Relaxed structures: P3121 BeF2(10-11) on F-43m GaAs(110)

3 cells of BeF2(10-11) on 4 of GaAs(110), with [2-1-1-3] along [1-1-2]; the film is strained by +0.8% and +0.0% in the plane and +0.0% along its normal. The learned potential PET-MAD placed the film on the substrate, for up to three pairs of terminations. DFT then relaxed up to 6 Å on each side of the interface, with the rest of the substrate held and the rest of the film rigid, and the same atoms of each slab alone.

The interface (48 As, 54 Be, 108 F and 48 Ga atoms), relaxed in r2SCAN+rVV10:
258
Lattice="3.9949 5.6497 0 -11.9848 5.6497 0 0 0 56" pbc="T T F"
As -0.008 1.229 6.91
As -7.998 6.878 6.91
As -4.003 6.878 6.91
As -0.008 6.878 6.91
Ga -2.005 2.421 7.579
Ga -9.995 8.071 7.579
Ga -6 8.071 7.579
Ga -2.005 8.071 7.579
Ga -0.001 0.015 9.063
Ga -7.991 5.665 9.063
Ga -3.996 5.665 9.063
Ga -0.001 5.665 9.063
As -5.995 4.246 9.163
As -2 4.246 9.163
As 1.995 4.246 9.163
As -5.995 9.896 9.163
As -0.001 1.387 11.129
As -7.991 7.037 11.129
As -3.996 7.037 11.129
As -0.001 7.037 11.129
Ga -1.998 2.811 11.161
Ga -9.988 8.46 11.161
Ga -5.992 8.46 11.161
Ga -1.998 8.46 11.161
Ga 0 0 13.142
As -5.992 4.237 13.142
As -1.998 4.237 13.142
As 1.998 4.237 13.142
Ga -7.99 5.65 13.142
Ga -3.995 5.65 13.142
Ga 0 5.65 13.142
As -5.992 9.887 13.142
As 0 1.412 15.14
Ga -5.992 2.825 15.14
Ga -1.998 2.825 15.14
Ga 1.998 2.825 15.14
As -7.99 7.062 15.14
As -3.995 7.062 15.14
As 0 7.062 15.14
Ga -5.992 8.475 15.14
Ga 0 0 17.137
As -5.992 4.237 17.137
As -1.998 4.237 17.137
As 1.998 4.237 17.137
Ga -7.99 5.65 17.137
Ga -3.995 5.65 17.137
Ga 0 5.65 17.137
As -5.992 9.887 17.137
As 0 1.412 19.135
Ga -5.992 2.825 19.135
Ga -1.998 2.825 19.135
Ga 1.998 2.825 19.135
As -7.99 7.062 19.135
As -3.995 7.062 19.135
As 0 7.062 19.135
Ga -5.992 8.475 19.135
Ga 0 0 21.132
As -5.992 4.237 21.132
As -1.998 4.237 21.132
As 1.998 4.237 21.132
Ga -7.99 5.65 21.132
Ga -3.995 5.65 21.132
Ga 0 5.65 21.132
As -5.992 9.887 21.132
As 0 1.412 23.13
Ga -5.992 2.825 23.13
Ga -1.998 2.825 23.13
Ga 1.998 2.825 23.13
As -7.99 7.062 23.13
As -3.995 7.062 23.13
As 0 7.062 23.13
Ga -5.992 8.475 23.13
As -5.966 4.233 25.114
As 2.01 4.223 25.136
Ga -3.955 5.623 25.107
Ga 0.022 5.645 25.113
Ga -7.954 5.661 25.106
Ga -0.001 0.023 25.174
As -1.96 4.201 25.17
As -5.971 9.914 25.152
Ga -5.955 2.843 27.13
As -3.934 7.062 27.082
As 0.049 7.096 27.113
As -7.934 7.188 27.058
Ga 1.972 2.851 27.176
Ga -5.864 8.502 27.165
As 0.023 1.373 27.253
Ga -1.947 2.867 27.276
Ga -7.845 5.352 28.553
Ga 0.022 5.273 28.69
Ga -4.004 5.455 28.882
Ga -7.911 10.89 29.012
As -5.959 4.07 29.22
As 1.994 4.018 29.308
As -5.752 9.762 29.305
As -2.015 4.173 29.384
F -4.264 6.54 30.719
F -0.399 2.439 31.214
F -7.793 10.965 31.206
Be -8.51 4.433 31.692
F -7.858 5.837 31.814
F -7.671 8.427 31.845
F -9.871 7.157 31.875
F -5.048 4.544 32.048
F 1.824 6.318 31.971
Be 0.877 2.353 32.124
Be -4.402 5.945 32.089
F -1.337 7.686 32.228
F -3.439 9.087 32.151
Be -7.348 9.925 32.201
Be -1.294 1.869 32.376
Be -8.412 7.2 32.387
F 1.437 3.756 32.483
Be -1.581 6.254 32.501
F -5.787 9.966 32.502
Be -5.945 3.451 32.592
F -0.433 5.343 32.566
F -2.926 5.707 32.682
Be 1.122 5.215 32.776
F 0 1.643 33.249
F -2.188 2.8 33.27
F -5.09 6.731 33.261
F -8.006 10.212 33.589
F -8.34 7.239 33.961
F -5.844 3.578 34.137
F 1.396 5.487 34.263
Be -2.268 2.968 34.82
Be -4.987 6.778 34.817
F -8.36 5.009 35.027
F -1.717 6.886 34.979
F 1.023 3.108 35.092
Be -7.658 10.405 35.073
F -1.85 4.417 35.206
F -4.432 8.161 35.243
Be -5.275 2.721 35.279
F -3.726 2.728 35.322
Be -7.927 6.477 35.256
Be 1.563 4.505 35.447
F -3.958 5.756 35.41
F -11.163 6.186 35.404
F -6.378 6.516 35.433
F -1.281 2.018 35.538
F -6.551 9.418 35.487
Be 0.261 1.933 35.763
Be -2.442 5.729 35.754
Be -5.035 9.486 35.755
F 3.041 4.428 35.872
F -5.91 3.229 36.588
F 0.749 5.112 36.588
F -8.573 6.996 36.588
F 0.519 2.131 37.276
F -2.145 5.897 37.276
F -4.808 9.664 37.276
Be -5.672 3.39 38.112
Be 0.986 5.273 38.112
Be -8.335 7.156 38.112
F -2.347 3.566 38.172
F -5.01 7.333 38.172
F -7.673 11.099 38.172
F -5.167 4.827 38.401
F 1.492 6.71 38.401
F -7.83 8.594 38.401
Be 0.802 1.237 38.503
Be -1.861 5.003 38.503
Be -4.524 8.77 38.503
F -4.593 2.406 38.605
F 2.065 4.289 38.605
F -7.256 6.172 38.605
F -0.346 4.983 38.835
F -9.668 6.867 38.835
F -3.009 8.75 38.835
Be -3.071 2.408 38.894
Be -5.735 6.174 38.894
Be -8.398 9.941 38.894
F 0.052 1.795 39.731
F -2.612 5.561 39.731
F -5.275 9.328 39.731
F -2.842 2.58 40.419
F -5.505 6.346 40.419
F -8.168 10.113 40.419
Be 0.289 1.955 41.255
F -5.707 4.015 41.315
Be -2.374 5.722 41.255
F 0.951 5.898 41.315
F -8.37 7.781 41.315
Be -5.037 9.488 41.255
F 0.794 3.393 41.544
F -8.527 5.276 41.544
F -1.869 7.159 41.544
Be -2.558 1.686 41.646
Be -5.221 5.452 41.646
Be -7.885 9.219 41.646
F -1.295 4.738 41.748
F -10.617 6.621 41.748
F -3.958 8.504 41.748
F -1.043 1.665 41.978
Be 0.227 4.74 42.037
F -3.707 5.432 41.978
Be -9.095 6.623 42.037
Be -2.437 8.506 42.037
F -6.37 9.198 41.978
F -3.309 2.243 42.874
F -5.972 6.01 42.874
F -8.635 9.776 42.874
F -6.202 3.028 43.561
F 0.456 4.912 43.561
F -8.865 6.795 43.561
Be -3.057 2.43 44.389
F 0.288 2.572 44.395
F -9.033 4.455 44.395
Be -5.721 6.197 44.389
F -2.375 6.338 44.395
Be -8.384 9.963 44.389
F -2.579 3.865 44.658
F -11.9 5.748 44.658
F -5.242 7.631 44.658
Be 0.732 3.998 44.771
Be -8.589 5.881 44.771
Be -1.931 7.764 44.771
F -1.978 1.464 44.91
F -4.641 5.231 44.91
F -7.304 8.997 44.91
F -4.399 2.131 45.144
F 2.259 4.014 45.144
F -7.062 5.898 45.144
Be -0.441 1.452 45.184
Be -3.104 5.218 45.184
Be -5.768 8.985 45.184
F -0.043 4.49 46.007
F -9.364 6.374 46.007
F -2.706 8.257 46.007
F -0.156 1.666 46.667
F -2.82 5.433 46.667
F -5.483 9.199 46.667
F -2.978 3.105 47.535
Be 0.156 4.769 47.517
Be -9.165 6.652 47.517
F -5.641 6.871 47.535
Be -2.507 8.536 47.517
F -8.305 10.638 47.535
F -5.964 4.357 47.606
F 0.694 6.24 47.606
F -8.628 8.124 47.606
Be -3.835 1.955 47.775
Be -6.498 5.721 47.775
Be -9.162 9.488 47.775
Be 0 0.868 48.037
F 1.359 3.922 48.05
Be -2.663 4.634 48.037
F -7.963 5.805 48.05
F -1.304 7.688 48.05
Be -5.326 8.401 48.037
F -1.107 4.608 48.311
F -10.429 6.491 48.311
F -3.77 8.374 48.311
F -0.875 1.289 49.089
F -3.538 5.056 49.089
F -6.201 8.822 49.089

The strained slab of P3121 BeF2(10-11) alone (54 Be and 108 F atoms), relaxed in r2SCAN+rVV10:
162
Lattice="3.9949 5.6497 0 -11.9848 5.6497 0 0 0 32" pbc="T T F"
F -4.417 7.042 6.967
F -7.628 10.957 7.144
F -0.498 2.559 7.175
F -7.648 8.458 7.81
F -4.943 4.662 7.854
F 1.774 6.372 7.921
F -9.857 7.245 7.911
Be 0.825 2.392 8.047
F -7.797 5.915 8.013
Be -4.425 6.151 8.078
Be -7.292 9.957 8.114
Be -8.282 4.527 8.207
Be -1.333 1.907 8.327
F 1.369 3.837 8.297
F -1.152 7.787 8.323
F -7.194 3.536 8.357
Be -8.405 7.317 8.431
F -5.681 9.85 8.447
Be -5.656 3.585 8.617
Be 1.098 5.265 8.738
F -0.469 5.42 8.735
F -2.93 5.91 8.725
Be -1.558 6.421 8.782
F -0.028 1.69 9.182
F -2.223 2.818 9.277
F -5.19 6.647 9.379
F -7.904 10.233 9.553
F -8.293 7.354 10.009
F -5.496 3.759 10.154
F 1.506 5.487 10.212
Be -2.209 2.989 10.821
Be -4.967 6.794 10.877
F -1.681 6.956 10.883
F 1.094 3.143 11.049
F -8.295 5.052 10.96
Be -7.595 10.442 11.025
F -1.825 4.463 11.179
F -4.379 8.203 11.212
Be -5.143 2.783 11.282
Be -7.86 6.535 11.251
F -3.617 2.675 11.428
Be 1.64 4.538 11.416
F -11.095 6.228 11.358
F -1.194 2.064 11.515
F -3.908 5.81 11.479
F -6.334 6.55 11.547
F -6.484 9.468 11.477
Be 0.342 1.971 11.731
Be -2.393 5.777 11.736
Be -4.974 9.529 11.73
F 3.115 4.462 11.847
F -5.839 3.273 12.561
F 0.819 5.156 12.561
F -8.502 7.04 12.561
F 0.589 2.175 13.249
F -2.074 5.941 13.249
F -4.737 9.708 13.249
Be -5.601 3.434 14.085
F -2.276 3.61 14.146
Be 1.057 5.317 14.085
F -11.598 5.493 14.146
Be -8.265 7.2 14.085
F -4.939 7.377 14.146
F -5.096 4.871 14.375
F 1.562 6.754 14.375
F -7.76 8.638 14.375
Be 0.873 1.281 14.476
Be -1.79 5.047 14.476
Be -4.454 8.814 14.476
F -4.522 2.45 14.579
F 2.136 4.333 14.579
F -7.186 6.216 14.579
F -0.276 5.027 14.808
F -9.597 6.911 14.808
F -2.939 8.794 14.808
Be -3.001 2.452 14.867
Be -5.664 6.218 14.867
Be -8.328 9.985 14.867
F 0.122 1.839 15.704
F -2.541 5.605 15.704
F -5.204 9.372 15.704
F -2.771 2.624 16.392
F -5.435 6.39 16.392
F -8.098 10.157 16.392
Be 0.36 1.999 17.228
Be -2.303 5.766 17.228
Be -4.967 9.532 17.228
F -5.637 4.059 17.288
F 1.022 5.942 17.288
F -8.3 7.825 17.288
F 0.865 3.437 17.517
F -8.457 5.32 17.517
F -1.798 7.203 17.517
Be -2.487 1.73 17.619
Be -5.151 5.496 17.619
Be -7.814 9.263 17.619
F -1.225 4.782 17.722
F -10.546 6.665 17.722
F -3.888 8.548 17.722
F -0.973 1.71 17.951
Be 0.297 4.784 18.01
F -3.636 5.476 17.951
Be -9.025 6.667 18.01
Be -2.366 8.55 18.01
F -6.299 9.242 17.951
F -3.238 2.287 18.847
F -5.902 6.054 18.847
F -8.565 9.82 18.847
F -6.132 3.072 19.535
F 0.527 4.956 19.535
F -8.795 6.839 19.535
Be -2.987 2.474 20.362
F 0.359 2.616 20.368
F -8.963 4.499 20.368
Be -5.65 6.241 20.362
F -2.304 6.383 20.368
Be -8.313 10.007 20.362
F -2.508 3.909 20.631
F -11.83 5.792 20.631
F -5.171 7.675 20.631
Be 0.803 4.042 20.744
Be -8.519 5.925 20.744
Be -1.861 7.808 20.744
F -1.907 1.508 20.884
F -4.571 5.275 20.884
F -7.234 9.041 20.884
F -4.329 2.175 21.118
F 2.33 4.059 21.118
F -6.992 5.942 21.118
Be -0.371 1.496 21.157
Be -3.034 5.263 21.157
Be -5.697 9.029 21.157
F 0.028 4.535 21.981
F -9.294 6.418 21.981
F -2.635 8.301 21.981
F -0.086 1.71 22.64
F -2.749 5.477 22.64
F -5.412 9.243 22.64
F -2.908 3.149 23.508
Be 0.227 4.813 23.491
Be -9.095 6.696 23.491
F -5.571 6.915 23.508
Be -2.436 8.58 23.491
F -8.234 10.682 23.508
F -5.894 4.401 23.58
F 0.764 6.284 23.58
F -8.557 8.168 23.58
Be -3.765 1.999 23.749
Be -6.428 5.765 23.749
Be -9.091 9.532 23.749
Be 0.071 0.912 24.01
F 1.429 3.966 24.023
Be -2.592 4.678 24.01
F -7.892 5.849 24.023
F -1.234 7.732 24.023
Be -5.255 8.445 24.01
F -1.036 4.652 24.284
F -10.358 6.535 24.284
F -3.7 8.418 24.284
F -0.804 1.333 25.062
F -3.467 5.1 25.062
F -6.131 8.866 25.062
